Relaxed structures from a DFT study of an O vacancy near the interface of amorphous HfO2 on amorphous In3GaZn2O8

They can include metastable forms and reference structures, such as a clean host or a free molecule. Learned potentials proposed many of the starting structures, and made any amorphous part.

A periodic cell (Ga10Hf40In30O159Zn20, charge +2), relaxed in r2SCAN:
259
Lattice="11 0 0 0 11 0 0 0 26.6804" pbc="T T T"
In 1.735 9.27 0.205
O 4.534 4.941 0.641
O 3.461 8.126 0.606
O 4.983 10.908 0.608
Ga 0.811 4.049 0.691
O 10.497 5.365 0.891
In 9.444 1.869 1
Zn 4.868 1.845 1.129
O 0.466 7.746 1.057
O 7.431 9.602 1.435
O 7.056 5.407 1.466
Zn 6.966 7.497 1.541
O 8.926 7.361 1.567
In 9.609 9.415 1.755
O 0.68 10.195 1.808
O 0.478 2.623 1.869
O 1.953 5.006 1.883
In 3.686 6.378 2.01
In 4.746 9.42 2.017
Zn 7.116 0.388 2.17
Zn 5.763 4.186 2.188
In 1.684 0.971 2.269
O 6.356 2.322 2.321
Ga 0.756 6.412 2.346
In 8.894 5.272 2.373
O 9.164 0.391 2.474
O 3.449 2.107 2.473
O 5.329 7.552 2.729
O 9.052 3.193 2.784
O 3.035 10.352 2.955
O 2.161 7.285 3.206
Zn 3.045 3.791 3.352
O 4.595 5 3.507
O 5.736 10.699 3.491
O 10.55 5.898 3.642
In 1.486 9.133 3.717
Zn 4.187 0.786 3.856
Zn 7.562 2.451 3.908
O 10.264 9.098 3.861
In 10.934 3.455 3.993
O 0.634 1.284 4.224
O 7.936 5.659 4.272
In 9.864 0.136 4.52
In 5.74 6.558 4.662
In 9.22 7.39 4.67
O 7.245 8.13 4.743
O 1.816 3.949 4.786
O 7.923 0.718 4.912
In 6.609 9.952 5.309
O 3.438 1.35 5.473
O 7.013 3.12 5.655
O 9.775 3.663 5.665
O 3.82 6.921 5.672
O 1.814 9.25 5.758
Ga 8.077 4.656 5.872
In 1.497 1.183 6.236
In 2.592 5.277 6.218
O 4.707 9.738 6.291
O 6.317 5.536 6.37
O 10.635 0.062 6.49
O 9.86 7.963 6.544
Ga 3.344 8.472 6.535
Ga 4.222 0.431 6.897
Zn 5.476 3.616 6.865
In 7.596 1.451 6.95
Zn 0.294 9.183 6.982
O 7.443 10.368 7.186
O 5.533 1.588 7.394
O 3.802 4.244 7.5
O 8.807 5.324 7.467
O 0.996 5.561 7.462
In 10.571 4 7.68
O 2.697 0.31 7.887
O 0.834 2.272 7.928
Ga 9.137 7.066 7.945
O 9.059 2.337 8.073
Zn 6.365 6.076 8.184
O 2.855 8.107 8.278
In 10.287 0.593 8.559
O 7.531 7.578 8.749
O 6.323 4.089 8.789
O 0.482 9.783 8.847
Zn 1.47 6.742 8.969
In 7.015 9.696 9.085
O 10.418 7.044 9.279
Zn 5.397 1.321 9.41
Zn 2.121 1.955 9.362
In 2.622 9.816 9.519
In 4.307 4.472 9.556
O 4.946 10.387 9.59
O 7.267 1.21 9.682
In 8.01 3.378 9.744
O 9.046 10.046 9.724
O 10.051 4.255 9.799
O 5.282 6.434 9.832
O 3.976 2.454 9.888
O 2.651 5.673 10.235
Ga 10.511 8.816 10.255
O 10.427 1.216 10.516
O 1.348 8.053 10.703
O 2.318 0.468 10.75
Ga 9.814 5.928 10.775
In 7.019 7.09 11.006
In 3.772 7.232 11.075
In 8.51 0.583 11.232
O 1.661 2.974 11.204
O 8.016 5.282 11.152
O 6.639 9.115 11.158
O 9.177 7.681 11.334
In 10.61 3.049 11.579
O 3.54 9.171 11.64
Ga 5.144 10.143 11.563
Zn 0.755 0.405 11.832
O 8.499 2.707 11.757
In 3.573 1.929 11.939
O 4.069 4.093 12.084
In 2.048 4.813 12.103
O 10.819 9.714 12.081
O 5.446 0.893 12.237
O 10.889 5.266 12.175
O 5.397 6.804 12.546
In 1.385 8.394 12.792
Zn 8.091 4.245 12.88
O 8.069 10.715 13.025
In 9.149 8.822 13.099
O 10.852 1.533 13.165
Ga 5.012 5.128 13.233
O 2.583 6.615 13.228
O 2.662 1.023 13.621
O 5.223 9.865 13.708
O 6.433 4.125 13.766
O 10.741 7.548 13.881
O 1.264 3.965 13.971
Zn 5.878 8.057 14.026
O 7.737 7.733 14.072
Hf 6.396 0.41 14.207
O 9.239 4.633 14.392
Hf 0.018 5.633 14.36
Zn 3.412 10.385 14.39
Zn 9.82 0.747 14.676
Hf 1.216 2.071 14.685
O 2.259 8.798 14.731
O 4.371 5.319 14.989
O 5.243 1.95 15.073
Hf 3.187 6.994 15.334
O 0.545 0.001 15.412
O 8.135 0.384 15.391
Zn 8.324 6.752 15.55
O 10.45 2.447 15.682
Hf 5.877 3.914 15.723
O 4.918 8.011 15.731
O 1.529 5.944 15.848
O 2.495 2.396 16.249
O 5.889 10.784 16.218
O 7.532 2.794 16.343
O 10.031 5.979 16.253
Hf 9.268 3.898 16.393
O 7.039 5.437 16.359
O 3.191 10.701 16.396
Hf 1.378 9.764 16.673
Hf 4.381 1.259 16.812
O 7.662 7.95 17.07
Hf 7.852 0.908 17.292
O 4.726 3.443 17.331
O 10.861 8.284 17.349
Hf 5.861 8.969 17.285
O 2.563 7.821 17.355
O 0.148 4.123 17.601
Hf 0.638 6.388 17.639
O 9.579 10.688 17.663
Hf 2.007 3.298 17.938
O 8.675 4.65 18.208
O 5.985 1.311 18.299
O 9.218 2.045 18.342
Hf 7.13 6.03 18.327
Hf 9.113 8.818 18.319
O 5.324 7.314 18.411
O 7.3 10.076 18.504
O 1.379 10.627 18.53
O 3.398 1.902 18.689
O 2.195 5.187 18.729
O 4.67 9.78 18.839
O 0.877 2.095 19.108
Hf 3.542 8.054 19.218
Hf 10.477 0.527 19.32
Hf 5.258 3.041 19.356
Hf 10.066 3.667 19.431
O 6.134 4.771 19.394
O 10.7 5.887 19.531
O 8.377 7.197 19.482
O 1.509 7.729 19.825
O 10.163 9.398 19.941
Hf 2.561 0.595 20.054
Hf 6.233 10.993 20.124
O 6.774 2.255 20.531
Hf 1.54 5.772 20.65
O 3.694 6.577 20.625
O 4.539 1.029 20.745
O 8.718 4.496 20.732
O 9.873 1.971 20.773
O 2.946 9.66 20.843
O 0.717 0.137 21.041
O 4.284 3.775 21.034
O 0.525 4.004 21.033
O 7.981 10.807 21.022
Hf 9.318 6.361 21.137
Hf 0.731 9.046 21.264
O 2.326 1.958 21.634
O 5.776 9.735 21.806
Hf 7.499 3.438 21.952
O 0.133 6.956 21.951
Hf 0.382 2.158 22.078
O 7.971 7.594 22.067
Hf 4.363 5.526 22.213
Hf 4.223 2.219 22.435
O 6.372 5.132 22.43
Hf 7.91 9.57 22.543
O 2.297 5.633 22.566
O 10.059 9.34 22.735
Hf 3.961 9.393 22.722
O 1.99 8.592 22.916
O 8.864 5.379 23.048
O 6.168 2.275 23.184
O 4.662 7.437 23.221
O 8.783 2.636 23.331
O 3.771 0.443 23.407
O 3.945 3.905 23.604
O 0.529 0.644 23.73
Hf 7.268 6.551 23.749
O 0.303 3.213 23.829
Hf 1.385 6.861 23.853
O 8.49 10.864 24.171
O 7.135 8.54 24.28
Hf 9.608 4.223 24.565
Hf 10.386 10.152 24.562
Hf 7.438 1.671 24.684
O 3.881 9.339 24.845
O 6.106 0.072 24.868
O 10.946 5.884 24.893
O 5.662 5.803 25
O 2.881 6.247 25.192
O 0.57 8.481 25.217
Hf 0.837 1.805 25.349
Hf 4.183 0.343 25.435
Hf 4.52 7.522 25.43
O 7.827 3.526 25.49
O 8.421 6.169 25.459
Hf 3.787 4.265 25.586
O 4.606 2.357 25.896
Hf 7.25 9.791 26.029
O 2.036 3.429 26.092
O 9.238 9.067 26.118
O 10.563 0.514 26.163
O 10.402 3.108 26.214
O 2.252 0.4 26.25
Zn 6.914 5.018 26.306
Hf 10.07 7.106 26.349
O 7.796 0.929 26.638
O 6.02 8.192 26.595

A periodic cell (Ga10Hf40In30O159Zn20, charge +2), relaxed in HSE06:
259
Lattice="11 0 0 0 11 0 0 0 26.6804" pbc="T T T"
In 1.72 9.285 0.21
O 4.525 4.963 0.634
O 3.451 8.15 0.6
O 4.942 10.923 0.637
Ga 0.8 4.05 0.699
O 10.495 5.377 0.894
In 9.448 1.873 1.008
O 0.458 7.765 1.055
Zn 4.825 1.854 1.153
O 7.441 9.614 1.418
O 7.066 5.424 1.465
Zn 6.956 7.52 1.536
O 8.925 7.381 1.563
In 9.604 9.43 1.756
O 0.675 10.209 1.817
O 0.477 2.63 1.886
O 1.95 5.027 1.867
In 3.682 6.401 1.995
In 4.708 9.441 2.037
Zn 7.094 0.394 2.147
Zn 5.768 4.212 2.185
In 1.653 0.978 2.334
O 6.332 2.338 2.33
Ga 0.748 6.422 2.334
In 8.894 5.289 2.376
O 9.159 0.402 2.479
O 3.415 2.108 2.506
O 5.311 7.58 2.724
O 9.057 3.213 2.786
O 3.007 10.357 2.984
O 2.155 7.304 3.178
Zn 3.03 3.829 3.33
O 4.59 5.033 3.49
O 5.72 10.705 3.499
O 10.538 5.932 3.63
In 1.468 9.124 3.721
Zn 4.166 0.79 3.881
Zn 7.562 2.451 3.904
O 10.248 9.112 3.863
In 10.926 3.47 4.009
O 0.605 1.3 4.256
O 7.945 5.676 4.274
In 9.849 0.139 4.524
In 5.714 6.572 4.665
In 9.199 7.405 4.665
O 1.802 4.005 4.762
O 7.221 8.135 4.752
O 7.917 0.711 4.917
In 6.589 9.954 5.31
O 3.401 1.321 5.504
O 7.022 3.123 5.656
O 9.778 3.686 5.67
O 3.796 6.92 5.68
O 1.791 9.241 5.752
Ga 8.074 4.664 5.866
In 2.574 5.275 6.229
In 1.477 1.133 6.266
O 4.689 9.737 6.287
O 6.312 5.544 6.352
O 10.615 0.048 6.494
O 9.848 7.935 6.539
Ga 3.323 8.475 6.535
Ga 4.212 0.42 6.921
In 7.582 1.452 6.943
Zn 5.482 3.623 6.871
Zn 0.269 9.172 6.983
O 7.406 10.379 7.187
O 5.524 1.59 7.383
O 3.81 4.274 7.496
O 8.793 5.309 7.471
O 0.997 5.528 7.488
In 10.56 3.983 7.682
O 2.689 0.285 7.909
O 0.822 2.252 7.927
Ga 9.134 7.044 7.945
O 9.052 2.314 8.058
Zn 6.364 6.064 8.178
O 2.822 8.118 8.271
In 10.267 0.586 8.566
O 7.528 7.571 8.738
O 6.32 4.091 8.797
O 0.448 9.78 8.851
Zn 1.468 6.733 8.986
In 7.013 9.674 9.078
O 10.404 7.034 9.285
Zn 5.402 1.336 9.406
Zn 2.116 1.938 9.369
In 4.297 4.476 9.544
In 2.589 9.794 9.537
O 4.988 10.402 9.568
O 7.269 1.273 9.71
In 8.009 3.377 9.741
O 9.019 10.057 9.729
O 10.033 4.244 9.793
O 5.274 6.42 9.838
O 3.97 2.468 9.892
O 2.66 5.678 10.258
Ga 10.491 8.814 10.261
O 10.413 1.207 10.519
O 1.316 8.065 10.711
O 2.312 0.455 10.756
Ga 9.805 5.919 10.776
In 7.01 7.074 10.986
In 3.792 7.204 11.117
O 6.625 9.085 11.143
In 8.496 0.6 11.232
O 1.65 2.971 11.203
O 8.014 5.287 11.153
O 9.166 7.68 11.328
Ga 5.147 10.139 11.529
In 10.609 3.04 11.567
O 3.557 9.155 11.573
Zn 0.741 0.4 11.837
O 8.516 2.719 11.758
In 3.566 1.924 11.932
O 4.048 4.078 12.111
In 2.042 4.8 12.106
O 10.806 9.706 12.097
O 5.425 0.88 12.227
O 10.887 5.252 12.166
O 5.411 6.778 12.554
In 1.348 8.359 12.793
Zn 8.078 4.238 12.885
O 8.047 10.712 13.002
In 9.129 8.82 13.08
O 10.859 1.544 13.169
Ga 4.997 5.113 13.248
O 2.6 6.62 13.205
O 2.665 1.036 13.616
O 5.209 9.865 13.702
O 6.42 4.115 13.773
O 10.717 7.525 13.864
O 1.267 3.975 13.971
Zn 5.877 8.061 14.018
O 7.742 7.782 14.109
Hf 6.389 0.4 14.198
O 9.226 4.638 14.4
Hf 0.004 5.618 14.357
Zn 3.398 10.385 14.386
Zn 9.828 0.77 14.697
Hf 1.224 2.075 14.682
O 2.243 8.794 14.713
O 4.371 5.324 15.001
O 5.252 1.942 15.08
Hf 3.183 7.002 15.334
O 0.555 0.017 15.425
O 8.128 0.401 15.378
Zn 8.32 6.755 15.557
O 10.461 2.471 15.678
Hf 5.882 3.909 15.73
O 4.912 8.013 15.729
O 1.52 5.959 15.838
O 5.895 10.783 16.222
O 2.495 2.396 16.255
O 10.032 5.971 16.253
O 7.532 2.793 16.355
Hf 9.264 3.901 16.404
O 7.047 5.428 16.368
O 3.192 10.701 16.394
Hf 1.381 9.77 16.678
Hf 4.383 1.261 16.815
O 7.659 7.94 17.091
Hf 7.846 0.903 17.287
O 4.734 3.424 17.33
Hf 5.859 8.965 17.286
O 2.561 7.826 17.351
O 10.856 8.283 17.355
O 0.145 4.125 17.61
Hf 0.63 6.383 17.633
O 9.566 10.688 17.668
Hf 2.001 3.297 17.94
O 8.68 4.654 18.216
O 5.987 1.305 18.31
O 9.225 2.043 18.336
Hf 7.133 6.031 18.332
Hf 9.11 8.82 18.33
O 5.323 7.312 18.41
O 7.294 10.072 18.5
O 1.375 10.636 18.529
O 3.4 1.91 18.693
O 2.186 5.188 18.723
O 4.673 9.766 18.842
O 0.883 2.096 19.114
Hf 3.541 8.045 19.22
Hf 10.479 0.531 19.316
Hf 5.261 3.037 19.363
Hf 10.065 3.665 19.438
O 6.128 4.768 19.378
O 10.702 5.89 19.537
O 8.381 7.197 19.492
O 1.513 7.731 19.828
O 10.167 9.412 19.941
Hf 2.557 0.606 20.058
Hf 6.219 10.98 20.123
O 6.759 2.265 20.554
Hf 1.536 5.777 20.648
O 3.686 6.569 20.625
O 4.533 1.026 20.747
O 8.717 4.493 20.737
O 9.884 1.969 20.769
O 2.939 9.665 20.84
O 0.722 0.144 21.037
O 4.294 3.776 21.044
O 0.524 4.006 21.032
O 7.965 10.8 21.016
Hf 9.32 6.356 21.139
Hf 0.736 9.052 21.261
O 2.331 1.959 21.644
O 5.772 9.732 21.806
O 0.135 6.963 21.948
Hf 7.49 3.454 21.967
Hf 0.387 2.161 22.078
O 7.982 7.594 22.072
Hf 4.354 5.529 22.222
Hf 4.234 2.221 22.437
O 6.365 5.149 22.432
Hf 7.919 9.57 22.538
O 2.291 5.643 22.564
O 10.06 9.349 22.737
Hf 3.961 9.4 22.722
O 1.988 8.601 22.914
O 8.851 5.371 23.048
O 6.17 2.292 23.206
O 4.653 7.442 23.221
O 8.775 2.646 23.34
O 3.785 0.449 23.412
O 3.94 3.907 23.609
O 0.517 0.656 23.727
Hf 7.267 6.559 23.746
O 0.294 3.212 23.834
Hf 1.381 6.872 23.851
O 8.485 10.864 24.174
O 7.146 8.549 24.27
Hf 9.608 4.231 24.571
Hf 10.387 10.159 24.562
Hf 7.447 1.68 24.696
O 3.9 9.347 24.833
O 6.11 0.091 24.902
O 10.943 5.897 24.891
O 5.666 5.821 25
O 2.881 6.255 25.184
O 0.573 8.491 25.219
Hf 0.831 1.809 25.35
Hf 4.18 0.343 25.443
Hf 4.517 7.532 25.426
O 7.832 3.536 25.495
O 8.428 6.176 25.45
Hf 3.771 4.269 25.589
O 4.569 2.36 25.915
Hf 7.264 9.791 26.017
O 2.021 3.435 26.097
O 9.249 9.074 26.114
O 2.238 0.376 26.211
O 10.558 0.522 26.158
O 10.401 3.111 26.227
Zn 6.925 5.037 26.302
Hf 10.068 7.117 26.352
O 7.808 0.948 26.647
O 6.023 8.205 26.578

A periodic cell (Ga10Hf40In30O159Zn20), relaxed in HSE06:
259
Lattice="11 0 0 0 11 0 0 0 26.6804" pbc="T T T"
O 5.152 3.322 0.063
O 4.336 5.864 0.29
In 1.657 9.196 0.278
O 4.273 0.059 0.526
O 10.313 5.165 0.647
Ga 0.822 4.049 0.738
O 3.451 8.303 0.678
In 9.46 2.012 1.134
O 0.479 7.599 1.076
Zn 4.73 1.809 1.185
O 6.992 5.423 1.382
Zn 6.88 7.541 1.42
O 7.407 9.712 1.363
O 8.878 7.399 1.475
O 0.6 10.278 1.715
In 9.605 9.433 1.817
O 1.918 5.063 1.92
O 0.423 2.688 1.957
Zn 5.784 4.063 2.001
In 4.599 9.565 2.04
In 3.685 6.519 2.095
In 8.836 5.34 2.303
Zn 7.164 0.342 2.407
O 6.306 2.179 2.428
O 9.184 0.429 2.535
In 1.542 0.974 2.522
Ga 0.817 6.463 2.485
O 3.326 2.121 2.564
O 5.346 7.689 2.722
O 8.97 3.28 2.804
O 2.926 10.384 3.141
O 4.643 5.002 3.318
O 2.185 7.341 3.327
Zn 3.023 3.864 3.362
O 10.503 5.858 3.582
O 5.658 10.665 3.55
Zn 4.168 0.868 3.908
Zn 7.529 2.47 3.948
O 10.262 9.066 3.894
In 1.496 9.134 4.01
In 10.892 3.588 4.052
O 7.923 5.682 4.26
O 0.517 1.445 4.37
In 9.854 0.112 4.605
In 5.746 6.541 4.625
In 9.165 7.415 4.71
O 1.811 4.068 4.81
O 7.888 0.677 4.94
O 7.189 8.108 4.865
In 6.563 9.931 5.388
O 3.399 1.36 5.546
O 7.024 3.106 5.702
O 9.758 3.78 5.733
O 3.871 6.872 5.784
Ga 8.044 4.68 5.882
O 1.852 9.024 6.032
In 1.458 1.286 6.316
In 2.575 5.276 6.306
O 6.283 5.491 6.34
O 4.696 9.727 6.423
O 10.667 0.049 6.583
O 9.825 7.958 6.586
Ga 3.44 8.379 6.737
Ga 4.187 0.435 6.945
Zn 5.461 3.591 6.888
In 7.581 1.441 6.966
Zn 0.25 9.168 7.084
O 7.435 10.375 7.247
O 5.524 1.569 7.432
O 3.786 4.212 7.546
O 8.706 5.35 7.528
O 0.973 5.569 7.536
In 10.508 4.032 7.739
O 2.662 0.369 7.936
O 0.798 2.339 7.992
Ga 9.082 7.09 7.982
O 9.031 2.31 8.107
Zn 6.445 6.006 8.163
In 10.262 0.582 8.618
O 3.026 8.079 8.556
O 6.329 4.026 8.818
O 7.487 7.602 8.779
O 0.493 9.758 8.957
Zn 1.369 6.683 9.079
In 7.01 9.713 9.138
O 10.339 7.031 9.323
Zn 5.399 1.33 9.445
Zn 2.074 2.038 9.436
In 2.607 9.941 9.528
In 4.328 4.436 9.576
O 4.918 10.41 9.625
O 7.262 1.189 9.77
In 8.002 3.337 9.789
O 10.001 4.249 9.841
O 5.327 6.353 9.779
O 9.04 10.04 9.783
O 3.968 2.452 9.941
O 2.683 5.643 10.249
Ga 10.486 8.788 10.327
O 10.412 1.225 10.556
In 3.768 7.364 10.657
O 2.285 0.515 10.803
Ga 9.762 5.919 10.827
O 1.241 7.896 10.786
In 6.972 7.066 11.025
O 1.625 3.015 11.217
O 7.973 5.278 11.194
O 6.55 9.072 11.154
In 8.526 0.584 11.292
O 9.121 7.673 11.375
In 10.598 3.055 11.642
O 3.474 9.139 11.591
Ga 5.086 10.135 11.587
O 8.495 2.707 11.803
Zn 0.727 0.381 11.883
In 3.548 1.947 11.978
O 4.02 4.065 12.145
In 2.038 4.842 12.108
O 10.81 9.678 12.122
O 10.859 5.25 12.195
O 5.402 0.888 12.257
O 5.257 6.796 12.475
In 1.343 8.314 12.819
Zn 8.077 4.248 12.93
O 8.032 10.668 13.034
In 9.116 8.791 13.138
O 10.806 1.512 13.188
Ga 4.975 5.144 13.235
O 2.255 6.477 13.457
O 2.614 1.007 13.601
O 5.176 9.856 13.675
O 6.398 4.147 13.774
O 10.67 7.553 13.948
Zn 5.811 8.026 13.932
O 1.22 3.905 13.959
O 7.675 7.711 14.072
Hf 6.361 0.401 14.201
O 9.254 4.647 14.416
Hf 0.078 5.64 14.391
Zn 3.367 10.369 14.362
Zn 9.8 0.725 14.729
Hf 1.192 2.044 14.695
O 2.241 8.772 14.714
O 4.345 5.313 14.998
O 5.231 1.934 15.081
O 8.085 0.413 15.392
Hf 3.121 6.955 15.382
O 0.496 10.947 15.414
Zn 8.323 6.705 15.526
O 10.439 2.426 15.689
Hf 5.845 3.902 15.735
O 4.887 7.974 15.661
O 1.534 5.827 15.947
O 2.482 2.392 16.237
O 5.862 10.767 16.178
O 10.049 5.971 16.273
O 3.125 10.743 16.319
O 7.516 2.801 16.352
Hf 9.275 3.888 16.397
O 6.997 5.434 16.365
Hf 1.388 9.733 16.662
Hf 4.362 1.234 16.832
O 7.665 7.929 17.048
Hf 5.831 8.923 17.161
Hf 7.805 0.916 17.302
O 4.715 3.388 17.329
O 2.519 7.824 17.307
O 10.82 8.3 17.4
O 0.135 4.088 17.616
Hf 0.652 6.429 17.68
O 9.491 10.667 17.669
Hf 2.01 3.313 17.912
O 8.638 4.631 18.204
O 5.968 1.269 18.32
O 9.253 2.047 18.253
Hf 7.096 6.01 18.325
Hf 9.048 8.794 18.335
O 5.329 7.364 18.392
O 4.529 9.868 18.513
O 7.242 10.017 18.507
O 1.302 10.652 18.492
O 3.38 1.906 18.681
O 2.214 5.159 18.734
Hf 10.498 0.54 19.223
O 0.916 2.112 19.152
O 5.993 4.81 19.326
Hf 3.647 8.115 19.33
Hf 5.266 2.994 19.425
Hf 10.038 3.65 19.401
O 10.695 5.869 19.498
O 8.373 7.16 19.48
O 1.52 7.688 19.725
O 10.002 9.468 20.036
Hf 5.926 10.68 20.006
Hf 2.517 0.67 20.075
O 6.823 2.442 20.54
Hf 1.558 5.754 20.624
O 4.539 1.027 20.703
O 9.815 1.913 20.688
O 8.726 4.472 20.724
O 3.659 6.581 20.68
O 2.763 9.695 20.705
O 5.131 9.003 20.865
O 0.667 0.166 20.994
O 0.486 3.994 20.987
Hf 9.343 6.301 21.106
Hf 0.769 9.046 21.139
O 4.317 3.663 21.153
O 7.359 10.626 21.368
O 2.333 1.87 21.771
O 0.147 6.937 21.87
Hf 0.311 2.163 22.007
Hf 7.516 3.481 22.013
O 8.12 7.59 22.062
Hf 4.398 5.453 22.232
O 6.42 5.183 22.361
O 2.293 5.553 22.504
Hf 3.968 9.08 22.526
Hf 4.226 2.116 22.611
Hf 8.336 9.517 22.581
O 2.019 8.511 22.77
O 10.374 9.343 22.801
O 8.845 5.295 23.089
O 4.345 10.98 23.06
O 4.915 7.357 23.235
O 6.259 2.297 23.305
O 8.948 2.614 23.283
O 0.293 0.842 23.644
O 0.494 3.35 23.725
O 4.088 3.971 23.658
Hf 7.252 6.602 23.724
Hf 1.371 6.812 23.781
O 7.369 8.672 24.16
O 8.722 10.852 24.21
O 3.278 1.729 24.603
Hf 9.765 4.179 24.557
Hf 10.706 10.15 24.605
Hf 7.681 1.673 24.671
O 3.749 9.161 24.771
O 10.96 5.837 24.85
O 5.759 5.765 24.966
O 2.883 6.27 24.954
Hf 1.253 1.978 25.06
Hf 4.225 0.031 25.164
O 6.194 0.208 25.153
O 0.612 8.317 25.179
O 8.402 6.318 25.421
O 8.073 3.484 25.533
Hf 3.888 4.39 25.619
Hf 4.524 7.411 25.573
O 1.295 10.981 25.764
Hf 7.502 9.83 25.975
O 10.618 2.693 26.095
O 2.127 3.564 26.198
Zn 6.968 4.898 26.233
O 9.502 9.213 26.18
Hf 10.089 7.058 26.318
O 6.121 8.326 26.398
O 8.233 0.895 26.527
